Relaxed structures: P63/mmc Nb4AlC3(0001) on P63mc AlN(11-20)

10 cells of Nb4AlC3(0001) on 3 of AlN(11-20), with [1-100] along [1-100]; the film is strained by −1.1% and −4.9% in the plane and +2.5% along its normal. The learned potential PET-MAD placed the film on the substrate, for up to three pairs of terminations. DFT then relaxed up to 6 Å on each side of the interface, with the rest of the substrate held and the rest of the film rigid, and the same atoms of each slab alone.

The interface (82 Al, 30 C, 72 N and 40 Nb atoms), relaxed in r2SCAN+rVV10:
224
Lattice="0 5.3721 0 -14.9154 0 0 0 0 43.2" pbc="T T F"
N -11.808 0.896 7.002
N -6.837 0.896 7.002
N -1.865 0.896 7.002
N -14.293 4.478 7.003
N -9.321 4.478 7.003
N -4.349 4.478 7.003
Al -10.046 0.734 7.173
Al -5.074 0.734 7.173
Al -0.102 0.734 7.173
Al -12.53 4.64 7.17
Al -7.559 4.64 7.17
Al -2.587 4.64 7.17
N -14.324 1.79 8.522
Al -12.428 1.804 8.485
N -9.353 1.79 8.522
Al -7.456 1.804 8.485
N -4.381 1.79 8.522
Al -2.484 1.804 8.485
N -11.838 3.582 8.52
Al -9.943 3.568 8.484
N -6.867 3.582 8.52
Al -4.971 3.568 8.484
N -1.895 3.582 8.52
Al 0.001 3.568 8.484
N -11.853 0.905 10.078
Al -9.953 0.891 10.097
N -6.881 0.905 10.078
Al -4.981 0.891 10.097
N -1.909 0.905 10.078
Al -0.009 0.891 10.097
N -14.338 4.468 10.077
Al -12.438 4.482 10.096
N -9.366 4.468 10.077
Al -7.466 4.482 10.096
N -4.395 4.468 10.077
Al -2.494 4.482 10.096
N -14.333 1.79 11.63
Al -12.438 1.794 11.632
N -9.361 1.79 11.63
Al -7.466 1.794 11.632
N -4.39 1.79 11.63
Al -2.494 1.794 11.632
N -11.848 3.582 11.629
Al -9.952 3.579 11.632
N -6.876 3.582 11.629
Al -4.98 3.579 11.632
N -1.904 3.582 11.629
Al -0.009 3.579 11.632
N -11.849 0.895 13.178
Al -9.952 0.895 13.178
N -6.878 0.895 13.178
Al -4.98 0.895 13.178
N -1.906 0.895 13.178
Al -0.008 0.895 13.178
N -14.335 4.477 13.178
Al -12.438 4.477 13.178
N -9.364 4.477 13.178
Al -7.466 4.477 13.178
N -4.392 4.477 13.178
Al -2.494 4.477 13.178
N -14.335 1.791 14.729
Al -12.438 1.791 14.729
N -9.364 1.791 14.729
Al -7.466 1.791 14.729
N -4.392 1.791 14.729
Al -2.494 1.791 14.729
N -11.849 3.581 14.729
Al -9.952 3.581 14.729
N -6.878 3.581 14.729
Al -4.98 3.581 14.729
N -1.906 3.581 14.729
Al -0.008 3.581 14.729
N -11.849 0.895 16.28
Al -9.952 0.895 16.28
N -6.878 0.895 16.28
Al -4.98 0.895 16.28
N -1.906 0.895 16.28
Al -0.008 0.895 16.28
N -14.335 4.477 16.28
Al -12.438 4.477 16.28
N -9.364 4.477 16.28
Al -7.466 4.477 16.28
N -4.392 4.477 16.28
Al -2.494 4.477 16.28
N -14.335 1.791 17.831
Al -12.438 1.791 17.831
N -9.364 1.791 17.831
Al -7.466 1.791 17.831
N -4.392 1.791 17.831
Al -2.494 1.791 17.831
N -11.849 3.581 17.831
Al -9.952 3.581 17.831
N -6.878 3.581 17.831
Al -4.98 3.581 17.831
N -1.906 3.581 17.831
Al -0.008 3.581 17.831
Al -9.963 0.897 19.338
N -11.861 0.889 19.378
N -6.861 0.9 19.378
Al -4.967 0.898 19.388
N -1.908 0.89 19.387
Al -0.011 0.89 19.413
N -14.343 4.462 19.399
Al -12.445 4.467 19.395
N -9.359 4.494 19.36
Al -7.457 4.486 19.395
N -4.389 4.476 19.381
Al -2.492 4.466 19.4
N -9.327 1.839 20.82
Al -12.463 1.785 20.929
Al -7.442 1.816 20.906
N -4.406 1.794 20.948
Al -2.5 1.765 20.949
Al -9.952 3.597 20.894
Al -4.967 3.595 20.939
Al -0.029 3.559 20.945
N -14.347 1.764 21.01
N -11.847 3.566 20.955
N -6.867 3.608 20.978
N -1.924 3.564 20.971
Al -9.923 0.921 22.278
N -11.806 0.838 22.395
N -9.333 4.56 22.383
N -1.872 0.84 22.472
N -6.937 0.936 22.505
Al -5.018 0.943 22.542
N -14.316 4.44 22.486
Al -12.449 4.453 22.531
N -4.412 4.532 22.477
Al -14.895 0.856 22.638
Al -2.501 4.444 22.568
Al -7.458 4.495 22.56
N -9.642 2.014 23.783
Al -2.516 1.749 23.947
Al -11.589 1.725 23.989
Al -7.782 1.771 23.965
N -4.354 1.903 23.962
Al -14.872 3.493 23.972
Al -5.006 3.602 23.982
Al -9.962 3.862 23.974
N -1.856 3.53 24.107
N -11.878 3.619 24.127
N -6.964 3.621 24.24
N -14.467 1.645 24.344
Nb -13.041 2.412 26.046
Nb -0.974 2.332 26.138
Nb -11.455 4.918 26.136
Nb -2.48 4.904 26.144
Nb -9.896 2.192 26.213
Nb -4.052 2.205 26.211
Nb -8.36 4.902 26.165
Nb -14.435 5.144 26.199
Nb -6.936 2.331 26.317
Nb -5.549 4.92 26.267
C -1.039 0.536 27.349
C -12.915 0.573 27.317
C -11.413 3.149 27.319
C -9.942 0.444 27.352
C -3.985 0.453 27.372
C -8.462 3.171 27.43
C -2.542 3.163 27.363
C -14.439 3.268 27.396
C -6.986 0.521 27.472
C -5.447 3.209 27.483
Nb -14.428 1.417 28.721
Nb -11.471 1.424 28.666
Nb -8.486 1.391 28.731
Nb -5.461 1.396 28.739
Nb -2.479 1.417 28.685
Nb -12.901 4.106 28.668
Nb -9.952 4.098 28.693
Nb -3.983 4.103 28.731
Nb -1.02 4.122 28.679
Nb -6.983 4.091 28.773
C -12.937 2.336 30.059
C -9.964 2.321 30.079
C -6.975 2.314 30.091
C -3.977 2.319 30.089
C -1 2.335 30.064
C -14.424 5.024 30.053
C -11.446 5.015 30.063
C -8.473 5.003 30.093
C -5.478 5.003 30.095
C -2.489 5.016 30.079
Nb -12.937 0.552 31.425
Nb -9.954 0.552 31.425
Nb -6.971 0.552 31.425
Nb -3.988 0.552 31.425
Nb -1.005 0.552 31.425
Nb -14.429 3.238 31.425
Nb -11.446 3.238 31.425
Nb -8.463 3.238 31.425
Nb -5.48 3.238 31.425
Nb -2.497 3.238 31.425
C -14.428 1.462 32.748
C -11.444 1.462 32.748
C -8.461 1.462 32.748
C -5.478 1.462 32.748
C -2.495 1.462 32.748
C -12.936 4.148 32.748
C -9.953 4.148 32.748
C -6.97 4.148 32.748
C -3.987 4.148 32.748
C -1.004 4.148 32.748
Nb -12.935 2.375 33.971
Nb -9.952 2.375 33.971
Nb -6.969 2.375 33.971
Nb -3.986 2.375 33.971
Nb -1.002 2.375 33.971
Nb -14.426 5.061 33.971
Nb -11.443 5.061 33.971
Nb -8.46 5.061 33.971
Nb -5.477 5.061 33.971
Nb -2.494 5.061 33.971
Al -12.932 0.596 36.225
Al -9.949 0.596 36.225
Al -6.966 0.596 36.225
Al -3.983 0.596 36.225
Al -1 0.596 36.225
Al -14.424 3.282 36.225
Al -11.441 3.282 36.225
Al -8.458 3.282 36.225
Al -5.474 3.282 36.225
Al -2.491 3.282 36.225

The strained slab of P63/mmc Nb4AlC3(0001) alone (10 Al, 30 C and 40 Nb atoms), relaxed in r2SCAN+rVV10:
80
Lattice="0 5.3721 0 -14.9154 0 0 0 0 24" pbc="T T F"
Nb -12.948 2.292 7.002
Nb -9.965 2.292 7.002
Nb -6.982 2.292 7.003
Nb -3.999 2.292 7.003
Nb -1.016 2.292 7.003
Nb -14.44 4.979 7.003
Nb -11.457 4.979 7.003
Nb -8.474 4.979 7.003
Nb -5.49 4.979 7.003
Nb -2.507 4.979 7.003
C -12.948 0.513 8.164
C -9.965 0.513 8.164
C -6.982 0.513 8.164
C -3.999 0.513 8.164
C -1.016 0.513 8.164
C -14.44 3.199 8.164
C -11.457 3.199 8.164
C -8.474 3.199 8.164
C -5.49 3.199 8.164
C -2.507 3.199 8.164
Nb -14.44 1.415 9.511
Nb -11.457 1.416 9.511
Nb -8.474 1.416 9.511
Nb -5.49 1.415 9.511
Nb -2.507 1.415 9.511
Nb -12.948 4.101 9.511
Nb -9.965 4.101 9.511
Nb -6.982 4.101 9.511
Nb -3.999 4.101 9.511
Nb -1.016 4.101 9.511
C -12.948 2.332 10.874
C -9.965 2.332 10.874
C -6.982 2.332 10.874
C -3.999 2.332 10.874
C -1.016 2.332 10.874
C -14.44 5.018 10.874
C -11.457 5.018 10.874
C -8.474 5.018 10.874
C -5.491 5.018 10.874
C -2.507 5.018 10.874
Nb -12.949 0.559 12.223
Nb -9.966 0.559 12.223
Nb -6.983 0.559 12.223
Nb -4 0.559 12.223
Nb -1.016 0.559 12.223
Nb -14.44 3.245 12.223
Nb -11.457 3.245 12.223
Nb -8.474 3.245 12.223
Nb -5.491 3.245 12.223
Nb -2.508 3.245 12.223
C -14.439 1.469 13.546
C -11.456 1.469 13.546
C -8.473 1.469 13.546
C -5.49 1.469 13.546
C -2.507 1.469 13.546
C -12.947 4.155 13.546
C -9.964 4.155 13.546
C -6.981 4.155 13.546
C -3.998 4.155 13.546
C -1.015 4.155 13.546
Nb -12.946 2.382 14.769
Nb -9.963 2.382 14.769
Nb -6.98 2.382 14.769
Nb -3.997 2.382 14.769
Nb -1.014 2.382 14.769
Nb -14.438 5.068 14.769
Nb -11.455 5.068 14.769
Nb -8.472 5.068 14.769
Nb -5.489 5.068 14.769
Nb -2.505 5.068 14.769
Al -12.944 0.603 17.023
Al -9.96 0.603 17.023
Al -6.977 0.603 17.023
Al -3.994 0.603 17.023
Al -1.011 0.603 17.023
Al -14.435 3.289 17.023
Al -11.452 3.289 17.023
Al -8.469 3.289 17.023
Al -5.486 3.289 17.023
Al -2.503 3.289 17.023

The interface (82 Al, 30 C, 72 N and 40 Nb atoms), relaxed in r2SCAN+rVV10:
224
Lattice="0 5.3721 0 -14.9154 0 0 0 0 43.2" pbc="T T F"
N -11.808 0.896 7.051
N -6.837 0.896 7.051
N -1.865 0.896 7.051
N -14.293 4.478 7.052
N -9.321 4.478 7.052
N -4.349 4.478 7.052
Al -10.046 0.734 7.222
Al -5.074 0.734 7.222
Al -0.102 0.734 7.222
Al -12.53 4.64 7.219
Al -7.559 4.64 7.219
Al -2.587 4.64 7.219
Al -12.428 1.804 8.534
Al -7.456 1.804 8.534
Al -2.484 1.804 8.534
Al -9.943 3.568 8.533
Al -4.971 3.568 8.533
Al 0.001 3.568 8.533
N -14.324 1.79 8.572
N -9.353 1.79 8.572
N -4.381 1.79 8.572
N -11.838 3.582 8.57
N -6.867 3.582 8.57
N -1.895 3.582 8.57
N -11.853 0.905 10.127
Al -9.953 0.891 10.146
N -6.881 0.905 10.127
Al -4.981 0.891 10.146
N -1.909 0.905 10.127
Al -0.009 0.891 10.146
N -14.338 4.468 10.126
Al -12.438 4.482 10.145
N -9.366 4.468 10.126
Al -7.466 4.482 10.145
N -4.395 4.468 10.126
Al -2.494 4.482 10.145
N -14.333 1.79 11.679
Al -12.438 1.794 11.681
N -9.361 1.79 11.679
Al -7.466 1.794 11.681
N -4.39 1.79 11.679
Al -2.494 1.794 11.681
N -11.848 3.582 11.679
Al -9.952 3.579 11.681
N -6.876 3.582 11.679
Al -4.98 3.579 11.681
N -1.904 3.582 11.679
Al -0.009 3.579 11.681
N -11.849 0.895 13.228
Al -9.952 0.895 13.228
N -6.878 0.895 13.228
Al -4.98 0.895 13.228
N -1.906 0.895 13.228
Al -0.008 0.895 13.228
N -14.335 4.477 13.228
Al -12.438 4.477 13.228
N -9.364 4.477 13.228
Al -7.466 4.477 13.228
N -4.392 4.477 13.228
Al -2.494 4.477 13.228
N -14.335 1.791 14.779
Al -12.438 1.791 14.779
N -9.364 1.791 14.779
Al -7.466 1.791 14.779
N -4.392 1.791 14.779
Al -2.494 1.791 14.779
N -11.849 3.581 14.779
Al -9.952 3.581 14.779
N -6.878 3.581 14.779
Al -4.98 3.581 14.779
N -1.906 3.581 14.779
Al -0.008 3.581 14.779
N -11.849 0.895 16.329
Al -9.952 0.895 16.329
N -6.878 0.895 16.329
Al -4.98 0.895 16.329
N -1.906 0.895 16.329
Al -0.008 0.895 16.329
N -14.335 4.477 16.329
Al -12.438 4.477 16.329
N -9.364 4.477 16.329
Al -7.466 4.477 16.329
N -4.392 4.477 16.329
Al -2.494 4.477 16.329
N -14.335 1.791 17.88
Al -12.438 1.791 17.88
N -9.364 1.791 17.88
Al -7.466 1.791 17.88
N -4.392 1.791 17.88
Al -2.494 1.791 17.88
N -11.849 3.581 17.88
Al -9.952 3.581 17.88
N -6.878 3.581 17.88
Al -4.98 3.581 17.88
N -1.906 3.581 17.88
Al -0.008 3.581 17.88
N -11.85 0.892 19.425
Al -9.951 0.893 19.443
N -6.877 0.895 19.431
Al -4.978 0.899 19.433
N -1.907 0.899 19.433
Al -0.009 0.891 19.44
N -14.338 4.471 19.429
Al -12.44 4.475 19.424
N -9.359 4.473 19.433
Al -7.463 4.473 19.441
N -4.396 4.48 19.428
Al -2.496 4.479 19.438
N -14.339 1.771 21.012
Al -12.437 1.788 20.974
N -9.36 1.781 21.01
Al -7.469 1.791 20.972
N -4.395 1.8 20.984
Al -2.498 1.802 20.979
N -11.847 3.573 20.962
Al -9.956 3.573 20.977
N -6.88 3.584 21.013
Al -4.974 3.59 20.983
N -1.911 3.592 20.996
Al -0.02 3.562 20.97
N -11.818 0.878 22.498
N -6.868 0.871 22.515
Al -4.974 0.902 22.54
N -1.924 0.923 22.538
N -14.329 4.455 22.501
Al -12.45 4.482 22.497
N -9.384 4.462 22.534
N -4.357 4.504 22.506
Al -9.93 0.881 22.596
Al -0.035 0.854 22.573
Al -7.5 4.476 22.573
Al -2.456 4.499 22.585
Al -12.43 1.734 24.028
Al -7.405 1.846 23.976
Al -14.797 3.475 24.029
N -11.973 3.558 24.029
Al -4.979 3.661 24.037
N -9.258 1.812 24.124
N -4.497 1.849 24.082
Al -2.556 1.854 24.053
Al -10.043 3.567 24.056
N -6.87 3.613 24.123
N -1.759 3.593 24.086
N -14.319 1.65 24.157
Al -14.479 0.796 25.932
Al -12.557 4.012 25.872
Al -5.06 1.457 25.953
Al -6.999 3.937 26.025
Al -1.535 4.041 25.982
Al -9.057 1.618 26.077
Al -11.682 1.236 26.347
Al -4.218 4.278 26.336
Al -2.345 1.257 26.396
Al -9.76 4.348 26.362
Nb -7.028 0.46 28.312
Nb -14.485 3.118 28.358
Nb -11.493 3.144 28.396
Nb -5.54 3.138 28.424
Nb -2.56 3.145 28.411
Nb -8.503 3.15 28.431
Nb -13.012 0.422 28.464
Nb -1.03 0.42 28.466
Nb -10.017 0.491 28.478
Nb -4.04 0.482 28.473
C -13.004 2.223 29.621
C -7.024 2.208 29.626
C -1.044 2.226 29.629
C -8.495 4.935 29.638
C -5.559 4.925 29.63
C -10.008 2.266 29.664
C -4.044 2.256 29.663
C -14.48 4.855 29.652
C -11.501 4.915 29.663
C -2.55 4.92 29.665
Nb -14.481 1.318 30.965
Nb -11.507 1.333 30.974
Nb -8.511 1.333 30.958
Nb -5.54 1.329 30.956
Nb -2.545 1.331 30.974
Nb -12.993 3.997 30.957
Nb -10.005 4.018 30.971
Nb -7.024 4.017 30.956
Nb -4.047 4.015 30.97
Nb -1.058 3.998 30.959
C -12.992 0.412 32.325
C -10.008 0.412 32.325
C -7.025 0.412 32.325
C -4.042 0.412 32.325
C -1.059 0.412 32.325
C -14.483 3.098 32.325
C -11.5 3.098 32.325
C -8.517 3.098 32.325
C -5.534 3.098 32.325
C -2.551 3.098 32.325
Nb -12.991 2.188 33.652
Nb -10.008 2.188 33.652
Nb -7.025 2.188 33.652
Nb -4.042 2.188 33.652
Nb -1.059 2.188 33.652
Nb -14.483 4.874 33.652
Nb -11.5 4.874 33.652
Nb -8.517 4.874 33.652
Nb -5.534 4.874 33.652
Nb -2.55 4.874 33.652
C -14.483 1.283 35.057
C -11.5 1.283 35.057
C -8.517 1.283 35.057
C -5.534 1.283 35.057
C -2.551 1.283 35.057
C -12.992 3.969 35.057
C -10.009 3.969 35.057
C -7.026 3.969 35.057
C -4.043 3.969 35.057
C -1.06 3.969 35.057
Nb -12.991 0.373 36.195
Nb -10.008 0.373 36.195
Nb -7.025 0.373 36.195
Nb -4.042 0.373 36.195
Nb -1.059 0.373 36.195
Nb -14.483 3.059 36.195
Nb -11.5 3.059 36.195
Nb -8.516 3.059 36.195
Nb -5.533 3.059 36.195
Nb -2.55 3.059 36.195

The strained slab of P63/mmc Nb4AlC3(0001) alone (10 Al, 30 C and 40 Nb atoms), relaxed in r2SCAN+rVV10:
80
Lattice="0 5.3721 0 -14.9154 0 0 0 0 24" pbc="T T F"
Al -14.495 1.333 6.951
Al -11.512 1.333 6.951
Al -8.529 1.333 6.951
Al -5.545 1.333 6.951
Al -2.562 1.333 6.951
Al -13.003 4.019 6.951
Al -10.02 4.019 6.951
Al -7.037 4.019 6.951
Al -4.054 4.019 6.951
Al -1.071 4.019 6.951
Nb -13.003 0.429 9.246
Nb -10.02 0.429 9.246
Nb -7.037 0.429 9.246
Nb -4.054 0.429 9.246
Nb -1.071 0.429 9.246
Nb -14.495 3.115 9.246
Nb -11.512 3.115 9.246
Nb -8.529 3.115 9.246
Nb -5.545 3.115 9.246
Nb -2.562 3.115 9.246
C -13.003 2.206 10.474
C -10.02 2.206 10.474
C -7.037 2.206 10.474
C -4.054 2.206 10.474
C -1.071 2.206 10.474
C -14.495 4.892 10.474
C -11.512 4.892 10.474
C -8.529 4.892 10.474
C -5.546 4.892 10.474
C -2.562 4.892 10.474
Nb -14.495 1.298 11.795
Nb -11.512 1.298 11.795
Nb -8.529 1.298 11.795
Nb -5.546 1.298 11.795
Nb -2.563 1.298 11.795
Nb -13.003 3.984 11.795
Nb -10.02 3.984 11.795
Nb -7.037 3.984 11.795
Nb -4.054 3.984 11.795
Nb -1.071 3.984 11.795
C -13.003 0.386 13.155
C -10.02 0.386 13.155
C -7.037 0.386 13.155
C -4.054 0.386 13.155
C -1.071 0.386 13.155
C -14.495 3.072 13.155
C -11.512 3.072 13.155
C -8.529 3.072 13.155
C -5.546 3.072 13.155
C -2.562 3.072 13.155
Nb -13.003 2.162 14.482
Nb -10.02 2.162 14.482
Nb -7.037 2.162 14.482
Nb -4.054 2.162 14.482
Nb -1.071 2.162 14.482
Nb -14.495 4.848 14.482
Nb -11.511 4.848 14.482
Nb -8.528 4.848 14.482
Nb -5.545 4.848 14.482
Nb -2.562 4.848 14.482
C -14.495 1.257 15.887
C -11.512 1.257 15.887
C -8.529 1.257 15.887
C -5.546 1.257 15.887
C -2.563 1.257 15.887
C -13.004 3.943 15.887
C -10.021 3.943 15.887
C -7.037 3.943 15.887
C -4.054 3.943 15.887
C -1.071 3.943 15.887
Nb -13.003 0.348 17.025
Nb -10.02 0.348 17.025
Nb -7.037 0.348 17.025
Nb -4.054 0.348 17.025
Nb -1.07 0.348 17.025
Nb -14.494 3.034 17.025
Nb -11.511 3.034 17.025
Nb -8.528 3.034 17.025
Nb -5.545 3.034 17.025
Nb -2.562 3.034 17.025
